Relaxed crystal structures

K2MoS2 (R-3), relaxed in r2SCAN:
{"group": "R-3", "cell": {"a": 12.88, "c": 7.846}, "sites": [["Mo", "3a", 0, 0, 0], ["Mo", "6c", 0, 0, 0.3636], ["K", "18f", 0.2927, 0.2262, 0.3856], ["S", "18f", 0.1481, -0.0263, 0.2033]]}

K2MoS2 (R-3), relaxed in PBEsol:
{"group": "R-3", "cell": {"a": 12.757, "c": 7.732}, "sites": [["Mo", "3a", 0, 0, 0], ["Mo", "6c", 0, 0, 0.3612], ["K", "18f", 0.2916, 0.224, 0.3866], ["S", "18f", 0.1468, -0.0263, 0.2012]]}

K2MoAs2 (R-3), relaxed in r2SCAN:
{"group": "R-3", "cell": {"a": 13.702, "c": 7.698}, "sites": [["Mo", "3a", 0, 0, 0], ["Mo", "6c", 0, 0, 0.3478], ["K", "18f", 0.2871, 0.223, 0.3885], ["As", "18f", 0.1431, -0.0283, 0.2035]]}

K2MoGe2 (R-3), relaxed in r2SCAN:
{"group": "R-3", "cell": {"a": 14.669, "c": 7.072}, "sites": [["Mo", "3a", 0, 0, 0], ["Mo", "6c", 0, 0, 0.3478], ["K", "18f", 0.2576, 0.206, 0.3721], ["Ge", "18f", 0.1423, -0.0348, 0.1273]]}

K2MoAs2 (R-3), no spin, relaxed in r2SCAN:
{"group": "R-3", "cell": {"a": 13.705, "c": 7.697}, "sites": [["Mo", "3a", 0, 0, 0], ["Mo", "6c", 0, 0, 0.3478], ["K", "18f", 0.2871, 0.2229, 0.3884], ["As", "18f", 0.143, -0.0283, 0.2035]]}

Cs2MoAs2 (R-3), relaxed in r2SCAN:
{"group": "R-3", "cell": {"a": 15.21, "c": 7.686}, "sites": [["Mo", "3a", 0, 0, 0], ["Mo", "6c", 0, 0, 0.3481], ["Cs", "18f", 0.2842, 0.2112, 0.3762], ["As", "18f", 0.1236, -0.0338, 0.2018]]}
